Relaxed structures: CuZrF6

The Cu and Zr atoms of CuZrF6 were arranged in different patterns on the sites that they share. All patterns used one cell of 16 atoms with 4 of these sites, and the atoms and the lattice relaxed.

CuZrF6 (P-1), spin-polarized, relaxed in PBEsol (GPAW):
{"group": "P-1", "cell": {"a": 5.478, "b": 5.48, "c": 5.6, "alpha": 60.73, "beta": 61.08, "gamma": 60.02}, "sites": [["Cu", "1a", 0, 0, 0], ["F", "2i", 0.1766, 0.3246, 0.7404], ["F", "2i", 0.2502, 0.8319, 0.2502], ["F", "2i", 0.3246, 0.7415, 0.7572], ["Zr", "1h", 0.5, 0.5, 0.5]]}
